Relaxed surfaces of OsTi15Sn4O40 (P-1)

Miller indices refer to the conventional cell with roughly a = 7.2 Å, b = 7.2 Å, c = 12.9 Å, alpha = 99.2°, beta = 80.9°, gamma = 100.0°. A slab's termination, or an adsorbate's site, needn't be the most stable one. Unless it was free, the lattice is the bulk crystal's, which may come from another functional.

A (010) slab (80 O, 2 Os, 8 Sn and 30 Ti atoms, net moment 4.7 μB), relaxed in r2SCAN with the first 57 atoms held:
120
Lattice="7.2155 0 0 2.0466 12.7404 0 0 0 29.8225" pbc="T T F"
O 5.511 5.307 11.578
Sn 3.768 9.575 11.762
Ti 7.383 9.616 11.77
O 7.209 1.234 11.915
O 1.912 8.752 12.001
O 4.278 2.686 12.328
O 4.292 7.673 12.264
Ti 2.422 6.913 12.451
Ti 6.025 6.934 12.464
O 7.945 6.144 12.672
O 8.011 11.209 12.674
O 2.963 0.046 12.989
O 3.048 5.152 12.962
Ti 1.355 4.335 13.08
Ti 4.956 4.317 13.253
O 6.708 8.597 13.287
O 6.706 3.612 13.384
O 1.873 2.547 13.643
O 3.812 10.116 13.736
Ti 3.625 1.68 13.855
Sn 7.239 1.698 13.903
O 5.491 5.978 14.038
O 5.381 0.83 14.094
O 2.474 7.489 14.401
O 2.592 12.507 14.37
Ti 4.405 11.777 14.579
Ti 8.013 11.777 14.579
O 4.29 3.324 14.756
O 6.218 11.046 14.788
O 1.273 4.836 15.119
O 8.598 9.983 15.063
Ti 3.139 9.134 15.303
Sn 6.74 9.115 15.254
O 2.952 0.697 15.422
O 4.891 8.266 15.514
O 7.273 7.202 15.773
O 7.271 2.217 15.87
Ti 1.807 6.497 15.904
Ti 5.409 6.479 16.077
O 3.715 5.662 16.196
O 3.801 10.767 16.169
O 6.034 4.669 16.485
O 8.015 12.344 16.483
Ti 0.738 3.879 16.694
Ti 4.341 3.9 16.706
O 2.486 8.127 16.829
O 2.472 3.14 16.894
O 4.852 2.061 17.156
O 6.77 9.579 17.242
Sn 2.996 1.239 17.395
Ti 6.596 1.197 17.387
O 1.166 0.342 17.633
O 1.253 5.506 17.579
O 5.454 6.993 17.916
O 5.591 12.032 17.906
Ti 3.78 11.295 18.104
Os 7.388 11.295 18.104
O 3.559 8.642 7.409
O 2.551 5.755 8.054
O 6.149 8.986 8.236
Ti 4.578 9.757 8.394
Ti 3.001 7.419 8.714
O 8.479 7.953 8.7
O 1.341 3.177 8.807
O 4.989 6.524 8.996
O 4.769 11.546 9.019
Ti 6.818 7.5 9.104
O 7.263 5.539 9.315
O 7.215 0.475 9.535
Ti 1.962 4.851 9.47
O 3.798 4.011 9.666
Ti 5.524 4.966 9.752
O 3.807 8.94 9.845
O 6.087 2.979 9.881
Ti 0.713 2.288 10.178
O 8.121 10.659 10.282
O 2.495 1.293 10.379
Sn 4.296 2.212 10.406
O 2.506 6.397 10.57
O 4.794 0.247 10.652
Ti 4.992 12.165 10.673
O 6.709 7.95 10.89
Os 8.674 12.276 10.95
O 1.294 3.772 11.273
O 3.241 11.513 11.278
O 5.622 10.445 11.439
O 7.265 2.865 18.308
O 1.964 10.57 18.282
O 4.279 4.371 18.607
O 4.345 9.5 18.567
Ti 6.021 8.511 18.816
Sn 2.485 8.631 18.9
O 5.957 0.262 18.982
O 7.848 7.742 19.157
Ti 1.204 5.921 19.346
O 3.035 1.768 19.392
O 2.952 6.709 19.445
Ti 4.753 5.867 19.676
O 6.789 10.236 19.686
O 6.701 5.213 19.879
Ti 7.263 3.356 20.049
O 3.765 11.907 19.982
O 1.736 4.231 20.141
Ti 3.599 3.316 20.415
O 5.403 7.671 20.383
O 5.483 2.689 20.628
O 2.607 9.367 20.756
Sn 5.957 0.727 20.946
O 0.534 1.7 20.893
O 4.218 5.012 21.098
Ti 2.4 0.793 21.209
Ti 3.205 10.948 21.42
O 6.217 12.687 21.408
Ti 6.781 10.655 21.511
O 8.512 11.633 21.638
O 3.012 2.426 21.846
O 4.918 10.232 21.949
O 7.197 9.181 22.346
O 3.686 12.533 22.441
Sn 5.322 8.201 22.455

A (001) slab (40 O, 1 Os, 4 Sn and 15 Ti atoms, net moment 2 μB), relaxed in r2SCAN:
60
Lattice="7.2155 0 0 1.2493 7.1165 0 0 0 26.3799" pbc="T T F"
O 7.091 1.253 7.416
O 4.093 4.837 7.431
O 1.819 3.234 7.464
O 6.061 6.783 7.466
Ti 5.3 1.208 8.206
Ti 1.435 1.511 8.187
Ti 2.307 4.771 8.223
Ti 5.664 5.055 8.2
O 3.541 1.729 8.756
O 7.779 5.299 8.773
O 5.927 3.196 8.916
O 2.949 6.763 8.954
O 5.888 0.812 9.906
O 1.096 2.148 9.88
O 2.914 4.362 9.918
O 5.328 5.696 9.892
Sn 3.002 2.455 10.598
Ti 6.506 2.595 10.63
Sn 7.234 6.04 10.619
Ti 3.528 6.154 10.626
O 3.011 0.613 11.42
O 7.231 4.174 11.377
O 4.795 2.862 11.466
O 1.838 6.386 11.477
O 7.197 1.814 12.359
O 4.245 5.413 12.439
O 2.423 3.246 12.467
O 6.675 6.783 12.473
Ti 0 0 13.19
Ti 3.608 0 13.19
Os 0.625 3.558 13.19
Ti 4.232 3.558 13.19
O 1.789 0.333 13.907
O 4.22 1.704 13.941
O 6.042 3.87 13.913
O 1.268 5.302 14.02
O 6.627 0.73 14.903
O 3.67 4.255 14.914
O 1.233 2.943 15.003
O 5.454 6.504 14.96
Ti 4.937 0.962 15.754
Sn 1.231 1.077 15.76
Ti 1.959 4.522 15.75
Sn 5.463 4.662 15.782
O 3.137 1.42 16.488
O 5.551 2.754 16.462
O 7.369 4.969 16.5
O 2.576 6.304 16.474
O 5.516 0.353 17.426
O 2.538 3.921 17.464
O 0.686 1.817 17.607
O 4.924 5.387 17.624
Ti 2.801 2.061 18.18
Ti 6.157 2.346 18.157
Ti 7.03 5.606 18.192
Ti 3.165 5.908 18.174
O 2.404 0.333 18.914
O 4.372 2.279 18.949
O 6.646 3.883 18.916
O 1.374 5.863 18.964

A (010) slab (80 O, 2 Os, 8 Sn and 30 Ti atoms, net moment 4 μB), relaxed in r2SCAN with the first 57 atoms held:
120
Lattice="7.2155 0 0 2.0466 12.7404 0 0 0 29.8225" pbc="T T F"
O 5.511 5.307 11.578
Sn 3.768 9.575 11.762
Ti 7.383 9.616 11.77
O 7.209 1.234 11.915
O 1.912 8.752 12.001
O 4.278 2.686 12.328
O 4.292 7.673 12.264
Ti 2.422 6.913 12.451
Ti 6.025 6.934 12.464
O 7.945 6.144 12.672
O 8.011 11.209 12.674
O 2.963 0.046 12.989
O 3.048 5.152 12.962
Ti 1.355 4.335 13.08
Ti 4.956 4.317 13.253
O 6.708 8.597 13.287
O 6.706 3.612 13.384
O 1.873 2.547 13.643
O 3.812 10.116 13.736
Ti 3.625 1.68 13.855
Sn 7.239 1.698 13.903
O 5.491 5.978 14.038
O 5.381 0.83 14.094
O 2.474 7.489 14.401
O 2.592 12.507 14.37
Ti 4.405 11.777 14.579
Ti 8.013 11.777 14.579
O 4.29 3.324 14.756
O 6.218 11.046 14.788
O 1.273 4.836 15.119
O 8.598 9.983 15.063
Ti 3.139 9.134 15.303
Sn 6.74 9.115 15.254
O 2.952 0.697 15.422
O 4.891 8.266 15.514
O 7.273 7.202 15.773
O 7.271 2.217 15.87
Ti 1.807 6.497 15.904
Ti 5.409 6.479 16.077
O 3.715 5.662 16.196
O 3.801 10.767 16.169
O 6.034 4.669 16.485
O 8.015 12.344 16.483
Ti 0.738 3.879 16.694
Ti 4.341 3.9 16.706
O 2.486 8.127 16.829
O 2.472 3.14 16.894
O 4.852 2.061 17.156
O 6.77 9.579 17.242
Sn 2.996 1.239 17.395
Ti 6.596 1.197 17.387
O 1.166 0.342 17.633
O 1.253 5.506 17.579
O 5.454 6.993 17.916
O 5.591 12.032 17.906
Ti 3.78 11.295 18.104
Os 7.388 11.295 18.104
O 3.751 8.329 7.413
O 2.737 10.776 7.776
O 2.489 5.741 8.059
O 6.149 9.082 8.237
Sn 8.08 10.121 8.163
Ti 4.226 9.909 8.31
O 8.464 8.119 8.592
Ti 3.081 7.321 8.731
O 1.317 3.178 8.788
O 4.987 6.541 9.046
Ti 6.707 7.503 9.085
O 5.079 11.476 9.121
O 7.246 5.582 9.289
O 7.212 0.509 9.541
Ti 1.939 4.813 9.503
O 3.79 4.028 9.663
Ti 5.565 4.916 9.788
O 3.677 9.013 9.813
O 6.073 3.004 9.886
Ti 0.729 2.219 10.141
O 8.068 10.622 10.172
O 2.505 1.284 10.356
Sn 4.281 2.221 10.413
O 2.482 6.402 10.558
O 4.823 0.28 10.741
Ti 5.062 12.151 10.74
O 6.707 7.95 10.848
Os 8.694 12.318 11.037
O 3.253 11.515 11.245
O 1.293 3.776 11.253
O 5.632 10.411 11.514
O 7.26 2.887 18.299
O 1.962 10.579 18.296
O 4.281 4.359 18.6
O 4.324 9.511 18.586
Ti 6 8.493 18.886
Sn 2.479 8.662 18.944
O 6 0.288 18.996
O 7.861 7.758 19.2
Ti 1.229 5.934 19.346
O 3.011 1.774 19.375
O 2.954 6.731 19.448
Ti 4.77 5.958 19.705
O 6.749 10.245 19.712
O 6.706 5.231 19.869
Ti 7.222 3.421 20.024
O 3.78 11.871 20.011
O 1.734 4.239 20.134
O 5.394 7.635 20.324
Ti 3.63 3.363 20.369
O 5.51 2.67 20.635
O 2.576 9.426 20.813
Sn 6.055 0.728 20.941
O 0.572 1.749 20.897
O 4.22 4.994 21.08
Ti 2.332 0.893 21.162
O 6.223 12.721 21.256
Ti 6.622 10.926 21.389
Ti 3.321 10.933 21.496
O 8.493 11.637 21.736
O 3.053 2.428 21.82
O 5.112 10.324 22.048
O 3.71 12.577 22.431

A (011) slab (80 O, 2 Os, 8 Sn and 30 Ti atoms, net moment 4 μB), relaxed in r2SCAN with the first 48 atoms held:
120
Lattice="7.2155 0 0 3.2959 15.4115 0 0 0 27.6302" pbc="T T F"
O 7.879 5.9 11.616
O 6.233 15.219 11.557
Sn 2.522 6.759 11.843
Ti 6.123 6.764 11.791
O 4.371 7.632 12
O 9.202 13.714 12.004
O 4.253 2.457 12.177
O 1.989 8.697 12.257
Ti 3.853 9.479 12.317
Ti 7.455 9.384 12.462
O 7.222 0.91 12.588
O 5.547 10.26 12.585
O 5.45 5.174 12.735
O 3.228 11.275 12.782
Ti 4.921 12.06 12.937
Ti 8.524 12.073 12.958
O 6.79 12.822 13.118
O 1.251 3.716 13.179
O 6.789 7.814 13.345
O 4.41 13.901 13.379
Sn 6.267 14.742 13.543
Ti 9.882 14.775 13.568
O 4.8 0.236 13.741
O 2.555 6.32 13.829
O 7.989 10.502 13.921
O 2.422 1.296 13.979
Os 0.625 2.041 14.14
Ti 4.232 2.041 14.14
O 6.043 2.787 14.301
O 3.771 8.992 14.359
O 3.665 3.847 14.539
O 9.206 13.174 14.451
Ti 1.879 4.719 14.712
Sn 5.494 4.752 14.738
O 7.35 5.593 14.901
O 4.972 11.68 14.935
O 7.214 0.367 15.101
O 4.97 6.672 15.162
Ti 3.237 7.421 15.322
Ti 6.84 7.434 15.343
O 8.532 8.219 15.498
O 6.31 14.321 15.545
O 1.243 3.172 15.692
O 6.214 9.234 15.695
Ti 4.306 10.11 15.818
Ti 7.907 10.015 15.963
O 2.556 10.797 16.023
O 4.212 1.625 16.103
O 2.408 7.848 7.431
O 6.215 4.671 7.576
O 3.645 5.571 7.95
O 3.831 10.57 7.965
O 7.347 7.012 8.336
Ti 5.623 5.951 8.376
Os 2.084 6.294 8.351
O 4.985 8.104 8.411
O 5.053 13.145 8.555
Ti 3.326 9.077 8.711
Sn 6.773 8.845 8.943
O 8.572 9.831 8.864
O 2.937 0.369 9.12
O 6.3 10.822 9.142
O 1.377 4.872 9.29
Ti 4.51 11.672 9.364
Ti 8.071 11.497 9.64
O 9.765 12.386 9.552
O 4.247 3.018 9.744
O 7.513 13.366 9.738
O 2.48 7.352 9.849
Ti 5.641 14.269 9.921
O 3.751 14.954 10.024
O 5.4 0.561 10.237
Ti 9.201 14.079 10.229
O 5.501 5.726 10.279
Ti 3.589 1.451 10.445
O 3.811 9.849 10.434
O 1.78 2.313 10.643
Sn 7.196 1.402 10.66
O 6.689 3.331 10.93
O 6.792 8.401 10.895
O 4.999 12.542 11.041
Ti 1.244 4.146 11.072
Ti 4.791 3.985 11.18
O 3.036 4.845 11.382
O 8.015 11.03 11.393
O 2.538 5.792 16.309
O 7.398 11.832 16.297
Sn 9.222 12.683 16.648
Ti 5.693 12.789 16.569
O 5.532 4.261 16.72
O 3.846 13.59 16.832
Ti 7.214 0.008 16.889
O 3.723 8.438 16.88
O 8.776 14.65 17.039
Ti 6.933 15.394 17.225
O 6.793 6.963 17.251
O 1.743 0.711 17.415
O 4.975 11.075 17.417
O 6.684 1.724 17.646
Sn 1.267 2.669 17.625
O 8.094 9.458 17.727
Ti 4.828 2.603 17.781
O 6.332 13.753 17.948
O 3.051 3.522 18.049
Ti 2.498 5.443 18.083
O 7.994 4.519 18.277
Ti 6.1 5.194 18.374
O 4.246 6.09 18.54
O 4.181 1.081 18.566
Ti 3.813 7.955 18.626
O 9.027 12.038 18.582
O 2.006 7.102 18.834
Ti 7.27 7.829 18.936
O 5.48 8.625 19.008
O 5.524 3.691 19.143
Ti 8.817 10.337 19.151
O 3.257 9.597 19.485
Sn 5.189 10.69 19.466
O 6.715 6.362 19.741
O 7.681 9.368 20.159

A (110) slab (120 O, 3 Os, 12 Sn and 45 Ti atoms, net moment 6 μB), relaxed in r2SCAN with the first 76 atoms held:
180
Lattice="11.0588 0 0 2.6767 12.6231 0 0 0 28.189" pbc="T T F"
O 1.571 0.695 11.535
O 8.826 3.345 11.539
O 4.854 5.84 11.521
O 10.386 5.839 11.521
O 6.47 8.244 11.531
O 12.009 8.252 11.517
O 2.66 10.911 11.544
O 8.184 10.916 11.522
O 7.106 0.703 11.552
O 3.292 3.351 11.551
O 4.326 0.785 12.015
O 9.895 0.82 12.001
O 2.091 5.819 12.048
O 7.634 5.806 12.04
O 9.233 8.335 11.993
O 3.699 8.35 12.001
O 5.984 3.311 12.087
O 11.512 3.325 12.105
O 10.894 10.806 12.061
O 5.377 10.863 12.087
Ti 2.144 7.57 12.815
Ti 2.761 -0.001 12.936
Os 8.291 -0.001 12.936
Ti 4.423 2.52 12.928
Ti 9.938 2.521 12.926
Ti 7.605 7.538 12.875
Ti 3.777 10.102 12.943
Ti 9.32 10.101 12.946
Ti 11.654 5.084 12.997
Ti 6.055 5.051 13.056
O 2.823 1.759 13.785
O 8.364 1.816 13.81
O 6.108 6.803 13.824
O 11.624 6.816 13.831
O 2.216 9.311 13.785
O 7.747 9.296 13.767
O 4.5 4.271 13.87
O 10.026 4.287 13.878
O 3.874 11.837 13.857
O 9.363 11.802 13.87
O 5.54 1.711 14.328
O 1.73 4.378 14.34
O 4.908 9.27 14.321
O 10.432 9.276 14.333
O 6.629 11.927 14.336
O 12.153 11.919 14.319
O 11.074 1.706 14.35
O 7.249 4.37 14.355
O 3.346 6.782 14.35
O 8.873 6.783 14.351
Ti 8.933 5.045 15.249
Ti 10.376 7.515 15.192
Sn 6.563 10.076 15.226
Ti 5.523 -0.001 15.257
Ti 11.052 -0.001 15.257
Sn 7.159 2.545 15.289
Sn 1.645 2.562 15.254
Ti 3.346 5.105 15.323
Ti 4.789 7.575 15.266
Sn 12.077 10.059 15.261
O 1.57 0.701 16.196
O 7.094 0.694 16.178
O 3.29 3.344 16.182
O 8.815 3.35 16.194
O 4.85 5.838 16.164
O 10.377 5.838 16.164
O 11.993 8.242 16.174
O 6.473 8.25 16.16
O 2.648 10.914 16.165
O 8.183 10.91 16.187
O 4.359 0.818 16.645
O 3.697 8.334 16.637
O 9.222 8.349 16.645
O 9.849 0.783 16.658
O 2.098 5.805 16.684
O 7.614 5.817 16.691
O 5.032 11.054 7.3
O 4.216 0.915 7.375
O 9.672 0.908 7.373
O 5.763 3.492 7.385
O 11.237 3.484 7.403
O 1.806 5.979 7.382
O 7.358 6.034 7.367
O 3.521 8.409 7.383
O 9.06 8.478 7.381
O 10.655 11.043 7.388
Ti 4.556 2.426 8.294
Ti 10.028 2.439 8.337
Ti 6.171 5.016 8.337
Ti 7.817 7.538 8.337
Ti 3.849 9.932 8.318
Ti 9.423 10.04 8.327
Os 5.409 12.603 8.277
Ti 11.08 12.58 8.33
Ti 11.645 4.997 8.377
Ti 2.231 7.461 8.362
O 2.092 9.388 9.046
O 8.242 1.846 9.067
O 2.756 1.858 9.066
O 7.605 9.418 9.052
O 4.383 4.387 9.191
O 9.882 4.368 9.214
O 5.96 6.899 9.168
O 11.492 6.901 9.182
O 3.725 11.853 9.211
O 9.263 11.94 9.164
O 5.523 1.766 9.728
O 11.063 1.755 9.688
O 1.677 4.37 9.709
O 7.209 4.394 9.701
O 3.279 6.812 9.733
O 8.819 6.83 9.721
O 4.871 9.316 9.694
O 10.401 9.338 9.696
O 12.104 11.946 9.709
O 6.54 11.989 9.716
Sn 1.659 2.536 10.642
Sn 7.19 2.546 10.627
Ti 3.417 5.012 10.591
Ti 8.907 5.044 10.646
Ti 4.952 7.468 10.586
Ti 10.422 7.508 10.631
Sn 6.548 10.086 10.613
Sn 12.096 10.083 10.596
Ti 2.752 12.567 10.612
Ti 8.225 12.577 10.567
O 11.509 3.314 16.74
O 5.364 10.832 16.722
O 10.898 10.87 16.74
O 5.97 3.317 16.762
Ti 7.702 7.543 17.532
Os 2.751 0.028 17.61
Ti 4.38 2.467 17.618
Ti 9.924 2.478 17.591
Ti 6.116 5.037 17.583
Ti 11.638 5.036 17.582
Ti 2.155 7.581 17.585
Ti 9.305 10.037 17.557
Ti 3.815 10.094 17.58
Ti 10.979 12.598 17.578
O 8.297 1.795 18.381
O 2.157 9.345 18.38
O 7.688 9.345 18.385
O 2.75 1.861 18.457
O 4.427 4.314 18.487
O 9.96 4.305 18.468
O 6.062 6.844 18.46
O 11.594 6.843 18.452
O 3.794 11.852 18.532
O 9.36 11.876 18.499
O 1.543 4.446 19.042
O 7.089 4.434 19.043
O 3.21 6.886 19.037
O 8.748 6.885 19.034
O 4.78 9.393 19.024
O 10.303 9.393 19.022
O 5.405 1.827 19.092
O 10.919 1.837 19.077
O 6.488 11.999 19.065
O 12.01 12 19.061
Ti 3.43 5.03 19.842
Ti 8.967 5.031 19.833
Ti 5.006 7.442 19.84
Ti 10.529 7.449 19.837
Sn 7.177 2.546 19.878
Sn 1.583 2.578 19.937
Sn 6.545 10.065 19.864
Sn 12.051 10.089 19.851
Ti 2.788 12.536 19.948
Ti 8.377 12.533 19.913
O 4.684 5.933 20.808
O 10.223 5.93 20.8
O 6.865 0.865 20.909
O 2.949 3.624 20.919
O 8.531 3.592 20.883
O 6.126 8.425 20.895
O 11.655 8.434 20.879
O 2.368 11.074 20.917
O 7.907 11.086 20.895
O 1.245 0.897 20.957
